Relaxed structures from a DFT study of an N vacancy near the interface of Si3N4 on the polar faces of Al0.25Ga0.75N

They can include metastable forms and reference structures, such as a clean host or a free molecule. Learned potentials proposed many of the starting structures, and made any amorphous part.

A periodic cell (Al20Ga55H21N145Si50, charge +1), relaxed in r2SCAN:
291
Lattice="11.4786 0 0 -0.4415 11.4701 0 -0.3003 -0.2072 23.7841" pbc="T T T"
H 7.32 10.355 0.02
N 10.215 1.201 0.471
N 0.054 6.639 0.53
N 9.183 4.413 0.677
N 7.007 1.982 0.769
N 3.842 2.715 0.836
N 0.761 3.528 0.837
N 6.094 5.023 0.76
N 2.151 8.914 0.839
N 10.586 9.686 0.82
N 4.365 11.118 0.844
N 1.661 0.426 0.943
N 3.114 5.813 0.923
N 8.317 7.374 0.913
N 5.261 8.051 0.905
N 7.498 10.43 1.01
Ga 8.757 2.509 1.25
Ga 10.154 7.864 1.333
Al 9.279 10.972 1.326
Al 0.423 1.684 1.359
Ga 5.704 3.188 1.407
Ga 10.962 4.88 1.401
Ga 7.842 5.576 1.444
Al 4.772 6.274 1.448
Ga 1.807 7.058 1.369
Al 0.861 10.198 1.419
Ga 6.603 0.3 1.488
Ga 3.368 0.911 1.476
Ga 2.59 4.112 1.46
Ga 7.006 8.637 1.543
Ga 3.924 9.335 1.505
N 9.245 10.943 3.236
N 0.371 1.76 3.27
N 8.802 2.52 3.25
N 10.976 4.852 3.308
N 10.115 7.848 3.288
N 0.876 10.084 3.324
N 6.553 0.216 3.405
N 3.503 0.962 3.403
N 5.675 3.323 3.356
N 2.588 4.064 3.401
N 7.834 5.552 3.362
N 4.834 6.334 3.365
N 1.749 7.119 3.362
N 6.962 8.62 3.447
N 3.912 9.329 3.422
Ga 1.693 0.45 3.936
Ga 10.111 1.248 3.948
Al 3.052 5.837 3.93
Ga 10.564 9.653 3.935
Ga 7.014 2.028 3.957
Ga 3.914 2.765 3.999
Ga 0.816 3.524 3.968
Ga 9.213 4.294 3.953
Al 6.097 5.063 3.974
Ga -0.02 6.615 3.991
Ga 8.345 7.346 3.977
Al 5.23 8.083 4.016
Al 2.149 8.862 3.999
Ga 7.479 10.433 3.988
Ga 4.359 11.149 4.048
N 3.006 5.849 5.849
N 1.701 0.465 5.899
N 10.106 1.233 5.896
N 6.997 1.966 5.914
N 3.904 2.758 5.934
N 0.783 3.549 5.919
N 9.26 4.304 5.898
N 6.114 5.047 5.856
N -0.022 6.563 5.938
N 8.344 7.363 5.909
N 5.201 8.134 5.892
N 2.173 8.857 5.897
N 10.546 9.655 5.882
N 7.434 10.458 5.93
N 4.378 11.134 5.991
Al 6.557 0.217 6.538
Ga 8.773 2.505 6.52
Ga 5.676 3.267 6.542
Ga 2.576 4.057 6.528
Al 10.99 4.807 6.522
Ga 7.881 5.561 6.498
Ga 4.782 6.324 6.519
Al 1.728 7.1 6.494
Ga 10.121 7.877 6.533
Ga 6.986 8.645 6.509
Al 3.901 9.369 6.527
Ga 9.223 10.92 6.549
Ga 3.461 0.97 6.569
Ga 0.392 1.744 6.565
Ga 0.841 10.149 6.556
N 6.541 0.218 8.438
N 10.995 4.794 8.416
N 7.831 5.557 8.431
N 1.729 7.099 8.38
N 6.949 8.627 8.449
N 3.926 9.332 8.414
N 3.427 1.006 8.529
N 0.422 1.704 8.533
N 8.763 2.505 8.458
N 5.635 3.287 8.495
N 2.614 4.01 8.485
N 4.831 6.319 8.475
N 10.11 7.914 8.472
N 0.851 10.196 8.526
N 9.218 10.918 8.496
Ga 9.203 4.315 9.028
Al 6.11 5.037 9.049
Ga -0.036 6.606 9.026
Ga 8.319 7.362 9.015
Al 5.225 8.093 9.029
Ga 10.092 1.238 9.113
Ga 6.984 2.001 9.094
Al 3.901 2.761 9.105
Ga 0.844 3.521 9.133
Ga 3.023 5.818 9.088
Ga 2.157 8.86 9.112
Ga 7.433 10.41 9.083
Ga 4.313 11.137 9.065
Al 1.723 0.458 9.173
Ga 10.563 9.695 9.19
N 9.191 4.314 10.95
N 6.127 5.005 10.941
N -0.021 6.644 10.947
N 8.342 7.384 10.923
N 5.209 8.09 10.914
N 3.902 2.769 11.005
N 2.963 5.844 11.034
N 7.431 10.412 11.043
N 4.261 11.052 11.005
N 1.693 0.46 11.104
N 10.07 1.297 11.057
N 7.037 1.981 11.065
N 0.816 3.498 11.132
N 2.178 8.807 11.078
N 10.558 9.757 11.209
Ga 10.963 4.868 11.521
Ga 4.781 6.275 11.548
Ga 6.465 0.165 11.584
Al 8.784 2.579 11.575
Ga 5.671 3.235 11.627
Ga 7.858 5.622 11.575
Ga 10.096 7.904 11.599
Ga 6.98 8.599 11.558
Al 3.926 9.27 11.601
Ga 3.484 0.974 11.706
Al 0.351 1.712 11.656
Al 1.666 7.071 11.669
Ga 2.599 4.061 11.777
Ga 9.129 11.027 11.752
Ga 0.942 10.119 11.859
H 0.222 1.518 13.235
H 3.785 1.149 13.297
N 6.079 -0.011 13.414
N 8.927 2.946 13.382
N 10.78 5.199 13.447
N 4.995 6.113 13.448
N 6.967 8.288 13.448
N 8.06 5.77 13.492
N 1.383 7.147 13.542
N 9.98 7.818 13.494
N 4.047 8.693 13.552
N 5.563 3.149 13.722
N 2.939 4.278 13.654
N 9.002 0 13.8
N 1.569 9.831 13.806
H 6.535 3.395 13.948
H -0.029 4.533 13.863
Si 9.133 4.566 13.927
H 4.249 9.63 13.941
Si 8.38 7.413 13.994
Si 5.476 7.62 14.033
Si -0.226 6.837 14.104
Si 4.542 4.661 14.201
H 0.428 2.655 14.281
Si 2.373 8.34 14.3
H 9.303 10.976 14.348
Si 5.567 1.335 14.413
Si 6.939 11.184 14.479
Si 8.811 1.722 14.557
N 0.537 3.384 15.001
N 7.229 1.385 15.134
Si 2.158 3.898 15.111
Si 0.875 10.601 15.089
N 1.507 0.802 15.367
N 10.647 10.651 15.508
N 9.185 4.32 15.597
N 3.353 2.738 15.704
N 5.672 7.654 15.749
N 8.44 7.845 15.706
N 4.631 0.459 15.757
N 10.069 1.835 15.765
N 6.575 10.183 15.796
N 4.692 4.844 15.938
N -0.398 6.779 15.859
Si 10.597 3.454 16.016
N 2.794 8.034 15.996
Si -0.122 0.809 16.112
Si 3.005 1.174 16.128
H 9.026 5.114 16.202
N 1.939 5.247 16.249
Si 7.017 8.587 16.282
Si 9.783 7.563 16.724
Si 4.358 7.925 16.741
N 1.251 10.008 16.731
Si 4.527 3.352 16.817
Si 5.233 10.863 16.757
H 6.407 2.062 16.899
Si 0.484 5.742 16.992
Si 3.431 5.393 17.052
Si -0.4 10.191 17.122
Si 2.487 9.156 17.408
N 4.219 9.573 17.378
N 11.06 4.198 17.462
N 5.691 2.381 17.56
H 6.788 6.037 17.688
N -0.162 0.308 17.844
N 2.571 1.328 17.782
N 10.254 8.908 17.753
N 9.38 6.419 17.93
N 6.783 0.124 18.04
N 4.046 6.702 17.959
N 7.054 8.77 18.005
H 1.922 0.636 18.127
N 3.489 3.998 18.055
N 0.587 6.738 18.432
H 8.745 2.131 18.468
Si 7.911 5.978 18.637
Si 7.334 10.375 18.707
Si 2.672 2.713 18.773
Si 10.049 3.877 18.895
Si 5.867 1.318 18.992
N 9.626 2.198 18.974
N 8.345 4.422 19.197
Si 10.552 6.492 19.21
N 2.078 8.833 19.156
Si 10.345 0.677 19.256
N 8.933 10.678 19.325
Si 10.032 9.276 19.435
Si 6.496 8.116 19.561
Si 4.254 6.275 19.675
N 4.944 -0.133 19.841
N 1.332 3.012 19.839
Si 1.581 7.256 19.779
N 3.869 2.24 19.913
N 10.926 4.959 19.925
N 5.409 4.899 20.021
N 2.551 5.86 20.127
N 7.48 6.853 20.097
N 9.881 7.756 20.148
N 4.879 7.95 20.145
N 6.398 2.47 20.232
N 6.651 9.755 20.177
Si 7.11 4.037 20.3
N -0.118 9.915 20.342
Si 1.595 10.04 20.342
N 2.133 0.289 20.386
Si 1.121 4.645 20.465
Si 3.759 0.713 20.645
Si 4.888 3.361 20.601
Si 4.879 9.769 20.614
Si 1.111 1.587 20.917
H -0.466 10.705 20.904
N 10.975 0.931 20.99
Si 8.696 7.351 21.312
H 0.12 8.222 21.349
N 0.689 7.378 21.4
Si 7.32 10.087 21.767
N 8.373 0.276 22.022
N 7.343 4.316 22.035
N 0.777 4.828 22.177
N 9.547 6.022 22.207
N 8.234 8.738 22.163
N 4.058 0.913 22.323
N 4.492 3.616 22.255
N 5.523 10.12 22.261
H 7.57 0.815 22.368
Si 9.815 1.258 22.387
N 1.663 2.283 22.4
N 10.111 3.035 22.377
H 5.44 6.119 22.383
Si -0.161 6.242 22.502
Si 8.957 4.401 22.69
Si 5.754 4.736 22.796
Si 3.4 2.407 22.912
Si 0.37 3.354 22.902
Si 4.173 10.905 22.92
H 1.912 8.699 23.601
H 10.241 9.46 23.58
H 7.962 7.316 23.686
H 4.987 7.895 23.669

A periodic cell (Al20Ga55H21N145Si50, charge -2, net moment 1 μB), relaxed in r2SCAN:
291
Lattice="11.4786 0 0 -0.4415 11.4701 0 -0.3003 -0.2072 23.7841" pbc="T T T"
H 7.266 10.454 0.153
N 10.262 1.221 0.487
N 0.079 6.641 0.515
N 9.207 4.414 0.673
N 7.047 1.985 0.807
N 3.876 2.695 0.825
N 0.803 3.538 0.833
N 6.121 5.015 0.763
N 2.188 8.913 0.815
N 10.631 9.69 0.83
N 4.402 11.092 0.765
N 3.151 5.809 0.928
N 8.35 7.371 0.913
N 5.313 8.045 0.907
N 1.69 0.43 0.971
N 7.609 10.423 1.157
Ga 8.8 2.496 1.251
Ga 1.839 7.063 1.337
Ga 10.185 7.87 1.327
Ga 3.435 0.861 1.418
Al 0.459 1.694 1.359
Ga 5.732 3.174 1.406
Ga 2.631 4.098 1.443
Ga 10.989 4.885 1.389
Ga 7.872 5.574 1.439
Al 4.81 6.277 1.443
Al 0.902 10.193 1.404
Al 9.344 10.988 1.365
Ga 6.633 0.266 1.451
Ga 3.968 9.352 1.46
Ga 7.057 8.653 1.554
N 0.406 1.771 3.275
N 8.834 2.522 3.265
N 11.002 4.853 3.304
N 1.777 7.118 3.348
N 10.142 7.85 3.29
N 0.913 10.076 3.32
N 9.315 10.957 3.285
N 6.574 0.219 3.407
N 3.541 0.954 3.377
N 5.697 3.327 3.361
N 2.619 4.063 3.394
N 7.858 5.551 3.364
N 4.861 6.334 3.366
N 3.943 9.325 3.401
N 6.989 8.61 3.469
Ga 1.73 0.451 3.902
Ga 7.04 2.022 3.941
Al 3.078 5.836 3.912
Ga 10.605 9.652 3.943
Ga 10.15 1.262 3.962
Ga 3.939 2.752 3.982
Ga 0.845 3.531 3.962
Ga 9.239 4.293 3.95
Al 6.122 5.061 3.97
Ga 0.008 6.616 3.978
Ga 8.372 7.346 3.978
Al 5.255 8.085 4.006
Al 2.186 8.858 3.979
Ga 7.516 10.442 3.958
Ga 4.39 11.145 4.032
N 3.024 5.849 5.842
N 1.724 0.464 5.886
N 10.129 1.238 5.913
N 7.014 1.966 5.915
N 3.921 2.754 5.929
N 0.803 3.551 5.921
N 9.279 4.308 5.905
N 6.131 5.048 5.858
N 0 6.561 5.934
N 8.364 7.361 5.917
N 5.215 8.134 5.89
N 2.196 8.853 5.888
N 10.573 9.65 5.895
N 7.455 10.46 5.925
N 4.396 11.129 5.989
Al 6.576 0.215 6.526
Ga 8.788 2.506 6.518
Ga 5.693 3.264 6.533
Ga 2.595 4.056 6.518
Al 11.008 4.808 6.518
Ga 7.898 5.562 6.498
Ga 4.798 6.326 6.511
Al 1.746 7.1 6.484
Ga 10.141 7.873 6.531
Ga 7.004 8.65 6.497
Al 3.918 9.368 6.519
Ga 0.865 10.15 6.548
Ga 9.242 10.919 6.542
Ga 3.479 0.966 6.559
Ga 0.417 1.742 6.56
N 6.548 0.218 8.434
N 11.002 4.794 8.417
N 7.833 5.556 8.436
N 1.736 7.1 8.377
N 6.953 8.628 8.447
N 3.933 9.331 8.412
N 3.435 1.007 8.528
N 0.433 1.702 8.537
N 8.768 2.505 8.463
N 5.639 3.289 8.495
N 2.623 4.011 8.485
N 4.837 6.321 8.474
N 10.116 7.91 8.474
N 0.864 10.198 8.526
N 9.226 10.916 8.499
Ga 9.208 4.315 9.025
Al 6.113 5.037 9.048
Ga -0.031 6.606 9.025
Ga 8.323 7.364 9.011
Al 5.231 8.095 9.025
Ga 10.099 1.236 9.111
Ga 6.988 1.999 9.09
Al 3.908 2.761 9.1
Ga 0.85 3.52 9.129
Ga 3.029 5.82 9.084
Ga 2.163 8.861 9.112
Ga 7.44 10.41 9.081
Ga 4.322 11.137 9.059
Al 1.732 0.458 9.173
Ga 10.573 9.693 9.19
N 6.12 5.008 10.941
N -0.028 6.643 10.95
N 8.334 7.384 10.922
N 5.203 8.092 10.912
N 3.9 2.77 11.002
N 9.185 4.314 10.95
N 2.956 5.847 11.033
N 7.428 10.411 11.045
N 4.258 11.05 11.005
N 1.694 0.462 11.108
N 10.065 1.297 11.059
N 7.031 1.978 11.066
N 0.811 3.498 11.13
N 2.176 8.805 11.081
N 10.561 9.755 11.213
Ga 10.956 4.867 11.521
Ga 6.464 0.161 11.592
Al 8.777 2.578 11.573
Ga 5.669 3.237 11.631
Ga 7.852 5.624 11.574
Ga 4.775 6.279 11.55
Ga 10.085 7.908 11.603
Ga 6.973 8.6 11.561
Al 3.92 9.268 11.607
Ga 3.485 0.975 11.699
Al 0.347 1.711 11.652
Al 1.656 7.073 11.672
Ga 2.591 4.062 11.769
Ga 9.128 11.021 11.765
Ga 0.937 10.118 11.873
H 0.218 1.532 13.228
H 3.818 1.163 13.3
N 6.06 -0.029 13.418
N 8.896 2.947 13.38
N 10.752 5.2 13.443
N 6.939 8.285 13.447
N 8.034 5.772 13.494
N 4.974 6.118 13.45
N 1.353 7.154 13.54
N 9.946 7.817 13.5
N 2.917 4.277 13.644
N 4.025 8.693 13.554
N 5.541 3.153 13.714
N 8.968 0.003 13.822
N 1.552 9.833 13.813
H -0.059 4.534 13.869
Si 9.106 4.566 13.927
H 4.224 9.628 13.948
H 6.509 3.39 13.956
Si 8.345 7.416 14.009
Si 5.452 7.626 14.049
Si -0.256 6.838 14.105
Si 4.519 4.66 14.194
H 0.397 2.648 14.271
Si 2.347 8.341 14.313
Si 5.516 1.319 14.406
H 9.277 10.984 14.368
Si 6.909 11.181 14.505
Si 8.773 1.722 14.559
N 0.505 3.386 14.982
N 7.186 1.389 15.13
Si 2.128 3.893 15.099
Si 0.845 10.595 15.099
N 1.47 0.799 15.36
N 10.618 10.641 15.501
N 9.157 4.317 15.594
N 10.041 1.835 15.746
N 3.315 2.728 15.689
N 8.388 7.843 15.719
N 4.59 0.447 15.753
N 5.637 7.662 15.763
N 6.536 10.177 15.814
N 4.662 4.835 15.923
N -0.438 6.77 15.85
Si 10.57 3.447 16.011
N 2.755 8.027 15.991
Si -0.165 0.796 16.116
Si 2.963 1.168 16.129
H 8.998 5.102 16.212
N 1.907 5.243 16.225
Si 6.976 8.589 16.34
Si 9.743 7.556 16.725
Si 4.307 7.929 16.745
N 1.217 10.001 16.73
Si 4.488 3.344 16.806
Si 5.187 10.856 16.775
H 6.376 2.063 16.897
Si 3.398 5.392 17.036
Si 0.456 5.735 16.983
Si -0.431 10.188 17.135
N 4.171 9.569 17.378
N 5.651 2.382 17.547
N 11.035 4.191 17.451
Si 2.427 9.144 17.466
H 6.753 6.053 17.729
N 10.189 8.908 17.724
N -0.223 0.308 17.823
N 2.549 1.343 17.776
N 9.343 6.405 17.92
N 4.017 6.688 17.939
N 6.732 0.121 18.043
N 3.454 3.998 18.032
N 6.985 8.777 18.071
H 2.058 0.586 18.231
N 0.563 6.724 18.406
H 8.683 2.127 18.544
Si 7.881 5.994 18.671
Si 2.643 2.723 18.776
Si 7.227 10.379 18.792
Si 10.026 3.866 18.895
Si 5.801 1.306 18.984
N 9.604 2.192 18.968
N 8.32 4.423 19.196
Si 10.537 6.483 19.194
N 2.049 8.824 19.162
Si 10.318 0.657 19.267
N 8.842 10.681 19.318
Si 9.953 9.278 19.407
Si 4.222 6.256 19.66
Si 6.433 8.122 19.651
N 4.874 -0.093 19.767
N 1.3 3.037 19.82
Si 1.566 7.273 19.758
N 3.818 2.265 19.933
N 10.899 4.954 19.916
N 5.387 4.886 20.012
N 2.519 5.851 20.1
N 7.458 6.865 20.139
N 9.858 7.743 20.104
N 6.369 2.458 20.209
N 4.815 7.895 20.151
N -0.224 9.979 20.208
N 2.084 0.3 20.337
Si 7.093 4.014 20.297
N 6.515 9.768 20.296
Si 1.106 4.658 20.448
Si 3.693 0.709 20.636
Si 4.871 3.352 20.603
Si 4.662 9.78 20.604
Si 1.501 9.98 20.602
H -0.582 10.703 20.837
Si 1.122 1.59 20.889
N 10.986 0.977 20.966
N 0.632 7.337 21.346
Si 8.717 7.372 21.312
H 0.091 8.199 21.319
Si 7.403 10.156 21.824
N 8.507 0.364 21.937
N 7.357 4.287 22.029
N 8.332 8.779 22.136
N 0.792 4.838 22.165
N 9.547 6.024 22.208
N 4.077 0.856 22.298
N 4.519 3.595 22.266
H 7.708 0.8 22.409
Si 9.888 1.296 22.361
N 1.691 2.287 22.382
N 10.158 3.065 22.388
H 5.463 6.091 22.379
Si -0.163 6.239 22.483
Si 8.976 4.401 22.684
Si 5.776 4.711 22.799
N 6.052 10.454 22.766
Si 4.473 10.883 22.796
Si 3.441 2.35 22.896
Si 0.414 3.363 22.895
H 1.922 8.749 23.571
H 10.263 9.477 23.59
H 7.991 7.32 23.687
H 5.059 7.89 23.671

A periodic cell (Al20Ga55H21N145Si50, charge -1), relaxed in r2SCAN:
291
Lattice="11.4786 0 0 -0.4415 11.4701 0 -0.3003 -0.2072 23.7841" pbc="T T T"
H 7.279 10.406 0.038
N 10.226 1.248 0.53
N 0.063 6.66 0.531
N 9.192 4.453 0.696
N 7.031 2.012 0.806
N 6.1 5.044 0.759
N 2.161 8.938 0.833
N 10.596 9.717 0.827
N 4.392 11.121 0.831
N 3.873 2.736 0.864
N 0.775 3.556 0.865
N 3.123 5.829 0.949
N 8.324 7.402 0.902
N 5.272 8.065 0.908
N 1.675 0.457 1.002
N 7.522 10.458 1.025
Ga 8.781 2.532 1.255
Ga 1.815 7.084 1.348
Ga 10.164 7.891 1.313
Al 9.289 11.006 1.33
Ga 3.413 0.906 1.449
Al 0.436 1.714 1.381
Ga 5.721 3.21 1.41
Ga 10.972 4.909 1.401
Ga 7.845 5.604 1.437
Al 4.786 6.293 1.442
Al 0.872 10.219 1.409
Ga 6.596 0.312 1.461
Ga 2.604 4.119 1.459
Ga 7.016 8.673 1.526
Ga 3.936 9.365 1.488
N 9.255 10.961 3.249
N 0.377 1.782 3.293
N 8.81 2.542 3.269
N 10.981 4.872 3.316
N 10.118 7.865 3.281
N 0.881 10.093 3.326
N 6.56 0.232 3.403
N 3.519 0.973 3.4
N 5.683 3.343 3.368
N 2.596 4.077 3.408
N 7.837 5.572 3.364
N 4.843 6.349 3.367
N 1.753 7.135 3.358
N 6.968 8.636 3.441
N 3.918 9.339 3.42
Ga 1.706 0.464 3.908
Ga 7.021 2.04 3.943
Ga 9.217 4.313 3.949
Al 3.057 5.851 3.912
Ga 10.569 9.667 3.926
Ga 10.116 1.266 3.95
Ga 3.921 2.774 3.989
Ga 0.822 3.545 3.966
Al 6.102 5.078 3.972
Ga -0.016 6.635 3.98
Ga 8.348 7.365 3.966
Al 5.236 8.098 4.004
Al 2.157 8.874 3.987
Ga 7.483 10.451 3.972
Ga 4.369 11.16 4.035
N 3.006 5.859 5.841
N 1.703 0.472 5.889
N 10.105 1.24 5.902
N 6.996 1.973 5.911
N 3.903 2.764 5.931
N 0.784 3.56 5.921
N 9.259 4.316 5.9
N 6.114 5.057 5.856
N -0.023 6.573 5.934
N 8.345 7.373 5.905
N 5.202 8.141 5.885
N 2.174 8.863 5.892
N 10.546 9.662 5.879
N 7.434 10.465 5.925
N 4.379 11.139 5.987
Al 6.556 0.223 6.528
Ga 8.77 2.512 6.512
Ga 5.676 3.272 6.531
Ga 2.577 4.065 6.517
Al 10.99 4.816 6.515
Ga 7.88 5.572 6.49
Ga 4.78 6.333 6.509
Al 1.727 7.107 6.482
Ga 10.121 7.885 6.526
Ga 6.985 8.654 6.5
Al 3.902 9.376 6.515
Ga 0.84 10.156 6.542
Ga 9.221 10.925 6.542
Ga 3.461 0.974 6.556
Ga 0.395 1.75 6.553
N 6.535 0.217 8.43
N 10.99 4.795 8.409
N 7.822 5.558 8.424
N 1.722 7.097 8.37
N 6.942 8.628 8.442
N 3.921 9.331 8.402
N 3.42 1.005 8.519
N 0.416 1.704 8.523
N 8.755 2.504 8.452
N 5.627 3.287 8.486
N 2.61 4.011 8.476
N 4.824 6.319 8.466
N 10.103 7.915 8.467
N 0.844 10.194 8.515
N 9.211 10.915 8.491
Ga 9.196 4.315 9.015
Al 6.101 5.035 9.042
Ga -0.044 6.606 9.019
Ga 8.311 7.363 9.009
Al 5.217 8.092 9.021
Ga 10.085 1.236 9.104
Ga 6.974 1.999 9.086
Al 3.894 2.76 9.098
Ga 0.84 3.52 9.123
Ga 3.017 5.817 9.083
Ga 2.152 8.858 9.099
Ga 7.424 10.41 9.08
Ga 4.306 11.135 9.059
Al 1.715 0.456 9.161
Ga 10.556 9.694 9.189
N 9.18 4.305 10.932
N 6.113 4.995 10.931
N -0.037 6.636 10.938
N 8.328 7.376 10.915
N 5.194 8.082 10.903
N 10.054 1.288 11.045
N 3.89 2.762 10.994
N 2.951 5.837 11.027
N 7.415 10.404 11.037
N 4.247 11.042 10.995
N 1.673 0.449 11.081
N 7.02 1.973 11.053
N 0.807 3.491 11.118
N 2.167 8.794 11.057
N 10.544 9.748 11.205
Ga 10.95 4.856 11.511
Ga 4.77 6.267 11.547
Ga 6.448 0.159 11.589
Al 0.338 1.702 11.641
Al 8.767 2.572 11.558
Ga 5.655 3.225 11.629
Ga 7.846 5.609 11.565
Ga 10.079 7.895 11.603
Ga 6.963 8.589 11.555
Al 3.91 9.259 11.6
Ga 3.46 0.963 11.703
Al 1.65 7.063 11.661
Ga 2.59 4.053 11.778
Ga 9.111 11.019 11.76
Ga 0.937 10.107 11.851
H 0.209 1.519 13.216
H 3.686 1.122 13.274
N 6.064 -0.006 13.415
N 8.894 2.935 13.358
N 10.76 5.173 13.428
N 4.985 6.098 13.44
N 6.943 8.264 13.434
N 8.037 5.741 13.476
N 1.357 7.133 13.526
N 9.95 7.787 13.492
N 4.032 8.672 13.536
N 2.928 4.272 13.649
N 5.551 3.136 13.72
N 8.982 -0.02 13.779
N 1.588 9.811 13.757
H 6.523 3.388 13.938
H -0.05 4.511 13.859
Si 9.114 4.544 13.921
H 4.223 9.606 13.937
Si 8.344 7.382 13.99
Si 5.451 7.608 14.037
Si -0.247 6.807 14.095
Si 4.528 4.653 14.209
H 0.425 2.664 14.27
Si 2.357 8.312 14.304
H 9.305 10.969 14.326
Si 5.585 1.335 14.443
Si 8.802 1.709 14.534
Si 6.925 11.165 14.486
N 0.53 3.39 14.992
Si 0.898 10.593 15.036
N 7.234 1.371 15.132
Si 2.152 3.896 15.117
N 1.529 0.792 15.313
N 10.661 10.647 15.379
N 9.176 4.297 15.588
N 4.615 0.465 15.736
N 10.079 1.827 15.69
N 3.346 2.741 15.701
N 5.625 7.651 15.744
N 8.378 7.774 15.698
N -0.424 6.721 15.836
N 6.546 10.163 15.794
N 4.681 4.843 15.939
Si -0.119 0.793 16.033
Si 10.588 3.433 16.019
N 2.761 7.994 15.982
Si 2.995 1.176 16.116
H 8.984 5.07 16.209
N 1.94 5.235 16.248
Si 6.975 8.561 16.299
Si 9.746 7.5 16.684
Si 4.307 7.926 16.743
N 1.221 9.954 16.66
Si 4.523 3.35 16.821
Si 5.178 10.854 16.759
H 6.447 2.103 16.974
Si 0.486 5.72 16.995
Si -0.431 10.17 17.008
Si 3.424 5.388 17.075
N 4.153 9.571 17.354
N 11.073 4.159 17.464
Si 2.422 9.146 17.468
N 5.682 2.407 17.578
N 10.171 8.9 17.602
N -0.164 0.287 17.703
H 6.826 5.97 17.743
N 2.564 1.317 17.769
N 9.4 6.394 17.938
N 6.643 0.115 18.025
N 4.045 6.7 17.969
N 6.982 8.754 18.015
N 3.481 3.981 18.061
H 1.979 0.589 18.154
N 0.619 6.752 18.394
Si 7.956 5.937 18.687
Si 7.202 10.389 18.696
Si 2.701 2.677 18.799
Si 10.126 3.808 18.933
Si 5.753 1.317 19.033
N 9.816 2.118 19.057
Si 10.603 6.506 19.196
N 2.002 8.888 19.206
Si 9.862 9.289 19.241
N 8.802 10.704 19.174
Si 10.52 0.484 19.271
N 8.412 4.382 19.26
H 8.86 2.053 19.402
Si 6.489 8.108 19.606
Si 4.269 6.277 19.701
Si 1.598 7.29 19.787
N 4.965 -0.174 19.928
N 3.981 2.16 19.854
N 1.421 3.013 19.913
N 10.994 4.974 19.911
N -0.407 10.324 19.903
N 5.434 4.88 20.031
N 2.567 5.862 20.113
N 7.544 6.872 20.112
N 9.956 7.829 20.095
N 4.896 7.9 20.217
N 6.653 9.74 20.216
N 6.441 2.452 20.252
Si 7.136 4.019 20.323
N 2.125 0.305 20.398
Si 1.181 4.658 20.483
Si 1.293 10.04 20.548
Si 4.925 3.332 20.61
Si 3.749 0.651 20.701
Si 4.899 9.778 20.821
H 10.688 10.422 20.852
Si 1.145 1.573 21.008
N 11.035 0.954 21.172
Si 8.785 7.408 21.288
N 0.719 7.325 21.403
H 0.564 8.346 21.566
Si 7.418 10.134 21.773
N 8.459 0.33 22.019
N 7.359 4.325 22.057
N 8.374 8.797 22.147
N 0.806 4.837 22.194
N 9.576 6.049 22.195
H 7.626 0.833 22.339
N 4.506 3.62 22.255
N 4.08 0.912 22.365
Si 9.874 1.299 22.421
N 10.128 3.089 22.427
H 5.448 6.131 22.384
N 5.763 10.191 22.396
N 1.709 2.31 22.468
Si -0.138 6.251 22.486
Si 8.977 4.437 22.698
Si 5.765 4.748 22.785
Si 4.209 10.807 22.849
Si 3.441 2.395 22.934
Si 0.397 3.374 22.921
H 1.915 8.77 23.591
H 10.247 9.494 23.585
H 7.976 7.337 23.673
H 4.995 7.917 23.671
